Relaxed surfaces of C17N10Be49 (Cm)

Miller indices refer to the conventional cell with roughly a = 5.2 Å, b = 9.0 Å, c = 22.0 Å, beta = 90.0°. A slab's termination, or an adsorbate's site, needn't be the most stable one. Unless it was free, the lattice is the bulk crystal's, which may come from another functional.

A (001) slab (49 Be, 17 C and 10 N atoms), relaxed in r2SCAN with the first 42 atoms held:
76
Lattice="5.187 0 0 -2.5935 4.497 0 0 0 34.1199" pbc="T T F"
Be 5.079 0 11.752
Be 2.655 1.379 11.752
Be 0.061 3.118 11.752
C 1.629 0 12.271
N -0.809 1.598 12.254
N 1.785 2.899 12.254
Be 0.882 1.476 12.933
Be -1.712 3.021 12.933
Be 1.855 0 14.093
Be 4.271 1.41 14.137
Be 1.677 3.087 14.137
C 0.858 1.511 14.726
C 3.452 2.986 14.726
C 3.47 0 14.852
Be 0.01 0 15.374
Be 2.591 1.49 15.382
Be -0.002 3.007 15.382
Be 3.465 0 16.655
Be 0.862 1.503 16.65
Be 3.455 2.994 16.65
C 0.012 0 17.289
C 2.587 1.506 17.278
C -0.006 2.991 17.278
Be 1.74 0 17.894
Be 4.317 1.507 17.896
Be 1.723 2.99 17.896
Be 0.006 0 19.147
Be 2.59 1.501 19.164
Be -0.003 2.996 19.164
C 1.746 0 19.796
C 4.313 1.512 19.795
C 1.72 2.985 19.795
Be 3.501 0 20.394
Be 0.842 1.461 20.397
Be 3.435 3.036 20.397
Be 1.852 0 21.714
Be 4.26 1.603 21.714
Be 1.667 2.894 21.714
N 3.556 0 22.145
N 0.815 1.414 22.144
N 3.408 3.083 22.144
Be 0 0 22.756
Be 1.734 0 6.813
Be -0.856 1.501 6.81
Be 1.737 2.996 6.81
C 3.464 0 7.283
C 0.872 1.498 7.304
C -1.722 2.999 7.304
Be 5.179 0 7.925
Be 2.607 1.495 7.925
Be 0.014 3.002 7.925
Be 3.458 0 9.236
Be 0.875 1.493 9.217
Be -1.719 3.004 9.217
C 5.167 0 9.841
C 2.614 1.494 9.838
C 0.021 3.003 9.838
Be -0.836 1.541 10.446
Be 1.758 2.956 10.446
Be 1.687 0 10.476
Be 3.348 0 23.844
Be 0.92 1.595 23.843
Be -1.673 2.902 23.843
C 5.187 0 24.575
N 2.593 1.499 24.565
N 0 2.998 24.565
Be 1.792 0 25.284
Be 4.289 1.554 25.284
Be 1.695 2.943 25.284
Be 5.186 0 26.489
N 1.626 0 27.027
N 4.373 1.41 27.027
N 1.779 3.087 27.027
Be 3.279 0 27.249
Be 0.952 1.654 27.248
Be 3.546 2.843 27.248
